YScIr6B (F-43m)

This crystal was built from Sc2Ir6B (Fm-3m; itself a constructed crystal) by replacing 50% of the Sc by Y in an ordered pattern.

How was it computed?
We optimised the atoms and lattice with plane-wave r2SCAN in our DFT code, keeping the symmetry. For comparison we relaxed it with the hybrid HSE06 (our DFT code) and PBEsol (our DFT code).

Computing times, on virtual CPUs of a shared Intel Xeon server
Method | k-points | One run
r2SCAN (our DFT code) | 7×7×7 | 1.9 min on 1 CPU
r2SCAN (VASP) | 7×7×7 | not given
PBEsol (our DFT code) | 7×7×7 | 62 s on 1 CPU
r2SCAN+rVV10 (VASP) | 7×7×7 | not given
TM (VASP) | 7×7×7 | not given
HSE06 (our DFT code) | 7×7×7 | 2.2 min on 8 CPUs
One run is the wall time to compute the 9-atom cell from scratch, at fixed geometry with those k-points, plus any analysis of its bands, orbitals and charges, which differs between methods.

HSE06 tends to make a metal's bands too wide and its moments too large, so a GGA is often nearer to measurement. The density of states is a broadened average over interpolated bands, and can be 20% or more from the value at the Fermi level itself. The k-mesh alone can make changes of about 3% in the density of states, so its trend here is hardly resolved.

Where are the atoms?
The crystal is cubic (F-43m). Its primitive cell in POSCAR format:
YScIr6B
1.0
0 4.054 4.054
4.054 0 4.054
4.054 4.054 0
B Y Sc Ir
1 1 1 6
Direct
0 0 0
0.25 0.25 0.25
0.75 0.75 0.75
0.7412 0.2588 0.2588
0.2588 0.7412 0.7412
0.2588 0.7412 0.2588
0.7412 0.2588 0.7412
0.2588 0.2588 0.7412
0.7412 0.7412 0.2588

What is known of its stability?
At 0 K, PBEsol finds no imaginary vibration at the zone centre. Its r2SCAN energy of mixing from Sc2Ir6B and Y2Ir6B in the Fm-3m structure is +12 meV/atom.

What does the calculation predict?
Property | Method and value
Formation energy (eV/atom) | r2SCAN gives −0.754, HSE06 gives −0.840, PBEsol gives −0.677
Volume per atom (Å³) | r2SCAN gives 14.81, HSE06 gives 14.62, PBEsol gives 14.56
Bulk modulus (GPa) | r2SCAN gives 253, HSE06 gives 262, PBEsol gives 259
Density of states within 0.4 eV of E_F (states/eV per atom) | r2SCAN gives 0.46, HSE06 gives 0.34, PBEsol gives 0.49

It has no band gap in r2SCAN, and the states at the Fermi level are mainly Ir d. It has none in HSE06 either.